Relaxed structures: amorphous Hf68Ti22Sc10 oxide

A learned potential made each cell by melting and quenching, and DFT then relaxed it at 0 K.

A cell of the glass, with its volume free (Hf23O66Sc4Ti7), relaxed in r2SCAN+rVV10:
100
Lattice="10.5648 0 0 0 10.5648 0 0 0 10.5648" pbc="T T T"
O 7.796 7.866 0.006
O 4.088 9.937 0.096
O 6.31 5.258 0.162
O 6.25 2.728 0.257
Sc 9.614 6.634 0.468
Hf 6.317 9.226 0.512
O 3.338 1.89 0.868
Sc 1.394 1.243 1.033
O 2.849 4.64 0.996
O 2.472 7.818 1.076
Ti 7.481 1.549 1.155
O 8.093 10.272 1.166
O 5.768 0.601 1.37
O 9.354 2.39 1.395
O 10.554 10.403 1.603
O 8.335 6.012 1.778
Hf 1.821 6.076 2.057
Hf 6.949 4.664 2.189
O 10.554 7.375 2.154
O 5.564 8.691 2.318
Hf 3.301 3.173 2.404
Hf 1.271 8.992 2.363
O 2.624 10.46 2.403
O 1.395 2.485 2.624
O 0.199 5.011 2.575
O 7.148 2.597 2.697
O 5.034 4.15 2.726
Hf 4.545 10.436 2.887
Hf 10.117 3.216 3.172
O 6.108 6.184 3.273
O 8.202 8.242 3.329
O 4.516 1.767 3.536
O 2.854 5.043 3.539
Hf 9.325 6.407 3.634
O 2.231 7.673 3.621
O 8.504 4.507 3.71
Hf 8.923 10.142 3.769
O 6.852 0.135 3.86
Hf 6.337 7.979 4.096
O 0.26 9.358 4.112
O 9.336 1.577 4.217
Ti 4.616 5.099 4.301
Hf 6.398 1.955 4.591
O 4.753 9.334 4.703
O 0.25 6.401 5.002
O 0.395 3.498 5.085
O 6.111 4.011 5.142
Hf 1.322 8.141 5.404
O 5.204 6.566 5.479
O 7.87 6.954 5.465
O 3.597 4.137 5.621
O 8.668 9.656 5.609
O 4.899 1.475 6.038
Sc 1.6 4.87 5.973
Hf 9.675 2.39 6.163
O 7.685 1.842 6.297
O 2.432 9.765 6.279
Hf 6.96 5.34 6.433
O 2.513 6.744 6.382
O 8.811 4.516 6.46
Hf 4.512 10.095 6.555
O 0.222 0.944 6.819
O 10.503 8.303 6.992
O 6.519 9.826 6.981
Hf 8.393 8.417 7.066
Hf 4.097 2.988 7.248
Hf 4.253 6.711 7.337
O 5.129 4.816 7.638
O 2.23 3.581 7.656
O 6.563 7.106 7.708
Hf 1.575 0.104 7.932
O 0.595 5.369 7.933
O 4.257 8.587 7.904
Hf 7.383 0.758 8.059
O 3.444 0.96 8.224
O 9.696 2.94 8.202
Ti 9.382 4.862 8.201
O 5.91 2.271 8.377
O 7.347 4.817 8.47
O 9.016 6.761 8.614
Sc 0.59 7.346 8.647
O 8.711 9.818 8.574
O 1.862 8.911 8.892
O 3.149 6.307 9.02
O 4.058 3.449 9.435
Ti 5.905 3.95 9.424
Ti 6.939 6.665 9.524
O 6.197 10.545 9.506
Hf 2.135 4.542 9.573
O 0.463 0.571 9.73
O 8.372 1.46 9.897
Hf 3.433 8.229 9.947
Hf 4.702 1.296 10.064
Ti 9.788 2.801 10.091
O 9.275 4.535 10.144
O 5.41 7.622 10.077
O 10.309 8.469 10.253
O 1.025 2.988 10.358
Ti 9.595 10.076 10.365
O 0.922 6.006 10.471

A cell of the glass, with its volume free (Hf23O65Sc2Ti8), relaxed in r2SCAN+rVV10:
98
Lattice="10.5093 0 0 0 10.5093 0 0 0 10.5093" pbc="T T T"
O 8.692 1.677 0.082
Hf 7.937 6.042 0.396
O 8.686 9.772 0.623
O 4.837 8.695 0.668
Hf 4.647 0.215 0.75
O 9.792 6.868 0.751
O 2.638 10.131 0.767
O 0.977 4.202 0.924
O 8.936 4.434 1.297
O 6.626 2.426 1.419
O 7.356 7.624 1.426
Hf 2.392 2.525 1.48
O 6.474 5.083 1.569
O 1.653 6.494 1.745
Hf 2.792 8.198 1.669
Hf 7.94 0.823 1.826
O 4.342 6.843 2.03
Hf 9.229 8.493 2.138
O 3.917 1.33 2.312
Hf 0.021 5.476 2.34
O 6.165 10.345 2.272
O 0.841 9.003 2.385
Ti 7.371 3.832 2.598
Ti 5.869 8.15 2.562
O 1.097 1.621 2.71
O 3.199 3.96 2.676
O 8.599 2.366 3.046
Hf 4.682 5.265 3.131
O 9.219 10.393 3.136
O 4.245 8.994 3.207
O 9.623 6.965 3.421
Ti 0.865 10.489 3.505
O 7.592 8.632 3.74
O 0.66 4.353 3.84
O 6.145 6.675 3.81
O 5.982 3.801 3.87
Hf 4.562 0.398 4
O 8.459 4.749 4.007
O 2.494 10.293 4.362
Hf 9.724 3.139 4.583
Sc 2.4 3.673 4.692
Hf 8.007 6.721 4.727
O 6.38 1.083 4.836
O 3.631 5.521 4.817
O 3.815 2.219 4.851
O 0.051 10.036 5.146
Hf 8.378 10.169 5.234
O 0.96 2.23 5.278
Hf 5.552 2.766 5.645
O 1.879 7.601 5.641
O 8.912 1.621 5.781
O 8.802 8.256 5.887
Ti 2.878 9.139 5.929
O 4.461 10.207 5.995
O 9.942 6.341 6.293
O 9.705 3.849 6.526
O 6.993 6.475 6.541
O 7.082 3.685 6.599
O 1.878 4.532 6.596
O 6.986 9.557 6.613
Hf 3.22 6.122 6.745
Hf 0.612 1.016 6.81
O 4.492 4.279 6.9
Hf 0.116 8.254 6.875
O 1.669 9.756 7.111
O 3.841 8.069 7.155
O 9.59 10.19 7.229
Ti 0.285 5.178 7.316
Ti 8.489 2.693 7.413
O 5.06 1.906 7.518
Ti 7.54 7.95 7.647
Hf 5.604 0.006 7.746
O 2.191 1.678 8.015
Hf 6.264 5.042 7.965
O 1.332 6.734 8.041
O 7.539 1.207 8.168
O 10.013 1.939 8.365
O 4.633 6.221 8.385
Hf 3.608 3.097 8.513
O 9.105 8.27 8.524
O 6.223 8.716 8.731
O 8.011 3.77 8.971
O 3.891 10.065 8.988
O 10.372 4.915 9.132
O 7.269 6.389 9.096
Hf 4.351 8.041 9.22
Hf 9.139 10.5 9.23
O 5.414 3.796 9.39
O 2.668 4.617 9.372
O 0.553 10.076 9.417
Ti 2.081 0.461 9.637
O 6.099 0.566 9.946
Hf 6.763 2.428 9.904
Hf 1.424 5.915 10.128
Sc 10.113 3.174 10.216
O 2.635 7.58 10.216
O 3.64 1.939 10.31
O 1.119 1.847 10.496

A cell of the glass, with its volume free (Hf23O66Sc4Ti7), relaxed in r2SCAN+rVV10:
100
Lattice="10.5099 0 0 0 10.5099 0 0 0 10.5099" pbc="T T T"
O 8.911 0.083 0.108
O 1.683 4.656 0.055
O 1.56 2.285 0.231
O 3.623 10.181 0.516
O 6.438 1.886 0.591
O 4.448 5.891 0.684
O 9.499 2.62 0.865
O 10.176 7.615 0.85
O 0.681 10.439 0.881
O 7.311 5.57 1.02
Hf 5.487 0.02 1.131
O 3.916 3.266 1.284
O 2.568 7.542 1.296
Hf 5.845 4.046 1.438
Hf 9.322 0.857 1.905
Hf 9.216 5.941 1.976
O 5.474 8.598 1.969
Hf 1.239 8.909 2.022
Hf 1.874 3.192 2.148
Hf 4.352 6.96 2.388
O 7.267 10.431 2.464
O 0.33 4.628 2.564
O 4.901 0.835 2.804
O 8.138 4.497 3.016
O 5.33 5.241 2.999
O 8.121 7.434 3.032
O 0.381 1.977 3.08
O 6.031 2.962 3.225
O 0.472 7.464 3.224
O 2.802 4.768 3.252
O 10.043 9.809 3.251
O 8.37 1.906 3.418
Ti 6.793 8.749 3.439
O 2.155 9.992 3.434
O 2.951 2.272 3.569
Ti 6.61 1.361 3.865
Hf 9.607 3.45 3.988
O 3.106 7.248 3.997
Hf 1.408 5.933 4.148
Hf 4.347 3.706 4.244
O 5.709 7.352 4.17
Hf 3.666 0.431 4.325
Sc 7.063 5.672 4.333
O 9.685 5.857 4.328
Sc 0.621 0.412 4.676
Hf 9.577 8.1 4.657
O 5.492 9.876 4.661
O 7.886 9.264 4.861
O 4.959 1.854 5.196
O 0.771 4.264 5.215
O 5.706 4.798 5.445
Ti 4.222 7.748 5.552
O 7.418 1.324 5.69
O 10.183 1.888 5.749
O 2.358 1.121 5.818
O 8.521 3.925 5.793
O 8.188 6.821 5.861
O 0.173 9.355 5.924
O 0.697 6.907 6.004
O 3.398 3.7 6.12
O 2.989 8.977 6.089
Hf 9.826 5.389 6.444
Hf 6.606 10.124 6.429
Sc 1.375 2.869 6.532
O 3.581 6.406 6.467
O 5.825 8.085 6.685
Hf 4.074 1.871 7.118
Hf 8.697 2.283 7.129
Hf 4.785 4.958 7.237
O 4.791 0.002 7.305
Hf 1.455 8.46 7.336
Ti 7.387 7.367 7.449
O 8.012 9.103 7.436
O 5.616 3.088 7.592
O 10.485 3.899 7.726
O 6.309 5.956 8.116
O 8.986 6.142 8.1
O 7.366 0.986 8.215
O 2.414 2.463 8.173
O 1.901 10.135 8.584
O 10.163 1.568 8.668
O 8.149 3.413 8.849
O 3.552 4.891 8.842
O 1.064 6.912 8.802
O 3.399 7.92 8.854
O 10.154 9.026 8.859
Hf 3.945 9.789 9.127
O 4.529 1.62 9.28
Ti 6.411 2.3 9.296
Sc 7.86 9.617 9.377
Ti 0.317 0.117 9.584
Hf 7.583 5.304 9.575
Ti 9.926 7.229 9.607
O 7.906 7.553 9.562
O 5.915 9.687 9.783
Hf 3.204 3.172 9.894
Hf 10.451 3.427 9.883
O 5.94 4.049 9.914
Hf 2.812 6.374 10.064
O 9.575 5.314 10.433

A cell of the glass, with its volume free (Hf23O66Sc4Ti7), relaxed in r2SCAN+rVV10:
100
Lattice="10.5931 0 0 0 10.5931 0 0 0 10.5931" pbc="T T T"
O 8.296 0.116 0.081
Hf 1.839 5.99 0.071
Hf 6.637 7.412 0.334
Ti 7.248 1.66 0.411
Hf 9.549 4.379 0.399
O 7.91 5.578 0.591
O 8.756 8.088 0.571
O 3.467 5.023 0.721
O 5.682 3.334 0.793
Hf 4.09 1.781 0.936
O 2.141 2.255 0.877
O 1.31 9.79 0.93
Ti 0.764 1.075 1.343
O 8.2 3.121 1.342
O 0.339 5.403 1.439
O 5.572 6.197 1.499
O 2.401 7.107 1.741
O 4.005 10.36 1.738
O 6.581 8.841 1.853
Hf 8.392 9.646 1.881
O 10.536 2.927 2.052
O 9.818 0.535 2.24
Hf 6.818 4.686 2.256
Hf 2.644 9.025 2.349
O 7.261 0.811 2.37
Hf 3.795 5.868 2.611
O 4.558 1.952 2.883
O 2.56 4.132 2.858
O 1.667 0.608 3.044
Ti 0.793 4.363 3.131
Hf 8.802 2.163 3.164
Sc 5.437 10.436 3.16
O 8.095 5.802 3.296
O 4.232 7.96 3.394
O 1.152 8.663 3.613
O 7.149 3.231 3.731
O 5.31 5.073 3.719
O 9.172 9.219 3.746
Hf 3 2.027 4.139
O 0.32 5.893 4.102
O 9.754 3.612 4.317
Ti 0.331 10.305 4.287
O 3.831 0.174 4.642
O 9.664 1.124 4.748
O 2.915 6.072 4.718
O 6.532 9.902 4.8
O 1.571 3.574 4.921
Hf 9.005 5.474 4.968
Sc 5.898 3.815 5.274
Hf 4.613 7.275 5.323
Hf 1.102 7.404 5.3
O 1.566 1.1 5.438
Hf 8.136 8.708 5.385
O 4.003 3.033 5.582
O 6.709 7.3 5.613
O 9.574 7.241 5.81
O 2.927 8.334 5.818
Hf 0.102 2.473 5.929
O 0.621 9.416 5.865
Hf 2.858 4.642 6.244
O 7.461 4.893 6.243
O 6.898 2.313 6.37
O 4.771 5.412 6.362
Hf 2.787 10.282 6.423
Sc 6.409 0.433 6.474
O 9.838 4.284 6.68
O 8.401 10.023 6.786
O 1.297 5.977 6.865
O 4.523 0.458 7.19
O 4.942 7.742 7.355
O 9.531 1.868 7.512
O 1.554 3.407 7.498
Sc 6.426 6.238 7.544
Hf 8.016 3.426 7.686
O 1.629 0.633 7.944
Ti 0.319 4.878 8.121
O 3.157 9.219 8.255
O 6.762 10.554 8.435
O 6.348 4.278 8.469
Hf 8.796 0.327 8.624
O 3.186 5.656 8.822
O 7.784 7.381 8.783
Ti 3.932 7.467 8.891
O 10.142 9.283 8.947
O 9.202 4.5 9.005
Hf 4.856 10.35 9.081
Hf 1.893 2.238 9.246
O 7.872 2.176 9.381
O 3.798 2.858 9.44
O 0.113 6.439 9.376
O 5.493 6.388 9.46
Ti 9.371 7.7 9.496
Hf 1.566 9.77 9.496
O 0.916 4.078 9.835
Hf 4.86 4.476 9.856
O 2.274 7.833 9.918
O 3.133 0.517 9.975
O 0.305 1.078 10.08
O 5.072 8.611 10.061
O 5.651 0.884 10.59

A cell of the glass, with its volume free (Hf23O68Sc4Ti8), relaxed in r2SCAN+rVV10:
103
Lattice="10.7998 0 0 0 10.7998 0 0 0 10.7998" pbc="T T T"
O 2.72 1.878 0.132
O 4.563 10.452 0.174
Hf 1.053 8.049 0.366
Hf 10.256 3.282 0.468
O 0.297 10.083 0.589
O 7.144 5.247 0.675
Hf 5.638 6.841 0.996
O 9.903 7.706 1.116
O 2.768 4.657 1.207
Ti 8.575 9.105 1.379
Sc 6.141 3.689 1.595
O 2.309 9.542 1.562
Hf 8.829 5.998 1.725
O 7.436 7.69 1.659
O 1.915 7.14 1.945
O 10.396 1.486 2.029
Hf 2.964 2.597 1.991
O 8.963 3.817 1.996
O 4.872 1.81 2.063
O 0.91 3.5 2.087
O 4.755 8.354 2.066
Hf 5.154 10.554 2.077
O 5.205 5.399 2.314
O 7.11 10.377 2.299
Ti 0.529 10.783 2.346
O 10.554 5.648 2.781
O 9.55 9.841 2.838
O 2.031 1.092 2.907
Hf 1.843 5.347 2.892
Hf 3.022 8.423 3.237
Hf 10.276 3.096 3.522
O 3.253 3.854 3.541
O 6.475 3.64 3.579
O 3.997 10.236 3.636
O 8.433 6.492 3.726
O 1.149 9.714 3.84
O 8.635 1.856 3.92
O 3.343 6.475 4.028
Hf 8.135 10.733 4.059
Hf 4.898 4.849 4.371
O 0.843 4.483 4.585
Ti 10.008 5.992 4.588
O 0.839 7.057 4.629
O 7.1 9.106 4.832
Sc 2.541 0.197 4.878
O 9.134 4.283 4.939
O 6.128 6.268 5.032
O 0.418 1.986 5.054
Hf 7.565 3 5.197
O 6.574 0.961 5.255
Ti 7.469 7.397 5.375
O 2.737 8.684 5.387
O 3.166 2.071 5.531
Hf 0.257 8.894 5.504
O 9.626 10.435 5.469
O 9.427 7.498 5.728
O 5.684 3.447 5.911
Ti 4.898 1.67 6.002
O 3.416 4.836 5.96
Hf 2.469 6.651 6.012
Hf 1.82 3.56 6.078
O 4.296 10.673 6.228
Ti 10.458 1.076 6.526
O 1.206 10.543 6.5
Sc 6.151 9.79 6.578
O 8.794 2.116 6.736
O 6.702 7.856 7.032
O 1.128 5.357 7.099
O 1.046 7.989 7.157
O 0.908 2.371 7.491
O 3.518 7.264 7.574
Sc 2.825 9.366 7.639
O 5.104 1.847 7.772
O 6.965 0.038 8.061
O 9.655 0.231 8.121
O 9.088 6.149 8.085
O 5.903 5.378 8.315
O 4.899 9.287 8.308
Hf 0.138 6.657 8.364
Hf 5.306 7.284 8.527
O 3.271 3.611 8.626
Hf 8.116 1.651 8.685
O 7.569 3.629 8.683
O 3.223 0.488 8.768
Hf 5.434 3.508 8.874
Ti 1.865 2.241 9.113
Hf 5.231 0.308 9.175
Hf 7.827 5.511 9.408
O 10.481 8.46 9.403
O 0.877 0.716 9.556
O 2.235 8.943 9.642
Ti 10.117 10.233 9.686
O 6.363 1.827 9.942
O 6.766 7.255 9.948
O 1.074 3.645 10.002
O 1.339 6.366 9.992
Hf 2.921 5.021 10.14
O 9.346 1.926 10.2
O 4.212 6.657 10.287
O 9.547 5.133 10.624
O 8.513 10.001 10.611
Hf 2.456 10.649 10.638
O 4.854 3.999 10.687

A cell of the glass, with its volume free (Hf23O65Sc2Ti8), relaxed in r2SCAN+rVV10:
98
Lattice="10.565 0 0 0 10.565 0 0 0 10.565" pbc="T T T"
O 5.178 8.03 0.116
Hf 0.966 6.732 0.166
O 5.902 0.847 1.019
O 7.195 9.269 0.996
Hf 8.321 5.12 1.101
O 1.556 4.877 1.187
Ti 6.555 7.629 1.244
O 2.426 7.846 1.274
Hf 2.209 9.973 1.333
Hf 0.956 2.898 1.477
Hf 5.75 2.807 1.582
O 4.145 4.305 1.679
O 10.548 6.884 1.972
O 7.626 2.156 2.113
O 8.003 6.842 2.235
O 1.771 1.127 2.283
O 9.49 10.07 2.281
Hf 7.522 0.164 2.405
O 9.691 4.409 2.482
O 6.946 4.412 2.552
O 10.127 2.094 2.705
O 5.466 7.155 2.74
O 3.774 9.814 2.692
Hf 3.578 7.757 2.914
O 1.139 9.183 3.038
O 4.499 2.297 3.101
Hf 9.588 8.239 3.231
Hf 0.764 5.505 3.314
Ti 8.648 2.982 3.429
O 2.749 5.988 3.464
O 1.722 3.607 3.592
Hf 3.692 4.135 3.613
Hf 0.232 0.478 3.725
O 7.691 9.05 3.723
O 5.962 0.273 3.866
Sc 6.789 6.03 3.878
Hf 3.889 0.693 4.206
O 8.505 1.032 4.268
O 0.387 7.187 4.425
O 8.413 6.717 4.745
O 5.18 4.988 4.765
O 2.058 0.134 4.867
O 3.393 8.241 4.869
O 10.121 9.501 4.985
O 8.312 3.407 5.132
Ti 6.874 9.859 5.12
O 0.171 4.831 5.277
O 0.187 1.852 5.358
Hf 1.438 8.779 5.379
O 3.38 2.609 5.462
O 6.049 8.365 5.697
Hf 1.431 3.374 5.895
O 4.634 0.095 6.077
Hf 8.948 1.736 6.221
Hf 9.755 6.487 6.164
O 2.681 4.97 6.45
Ti 4.411 8.733 6.506
O 7.715 0.075 6.633
Hf 4.696 4.574 6.703
O 5.745 2.809 6.781
O 0.975 7.205 6.765
O 4.426 6.781 7.142
O 2.606 8.988 7.106
Ti 4.242 1.648 7.417
O 9.158 8.099 7.424
O 0.557 3.09 7.715
O 9.987 0.509 7.831
O 8.387 2.831 7.871
O 9.118 5.59 7.851
Hf 2.43 6.491 7.89
O 2.665 0.826 8.069
O 6.125 5.047 8.119
Ti 8.618 9.892 8.123
O 3.751 3.35 8.216
O 4.765 9.005 8.376
O 5.422 1.193 8.727
Hf 6.542 3.079 8.709
O 7.219 8.285 8.841
Hf 9.719 3.962 8.978
Hf 5.559 6.962 8.951
Ti 2.716 9.629 8.97
Sc 0.963 1.476 9.06
Ti 8.76 7.131 9.069
O 1.457 5.28 9.184
O 2.033 7.899 9.325
O 7.709 0.189 9.383
O 3.909 5.94 9.512
O 9.956 8.011 9.992
Hf 5.853 10.074 10.025
O 1.275 10.285 10.065
O 7.882 3.772 10.195
O 5.273 3.364 10.306
Hf 3.341 4.155 10.262
O 9.733 5.583 10.307
O 10.37 2.635 10.38
O 7.123 6.373 10.427
O 3.732 10.133 10.449
O 2.299 2.466 10.533
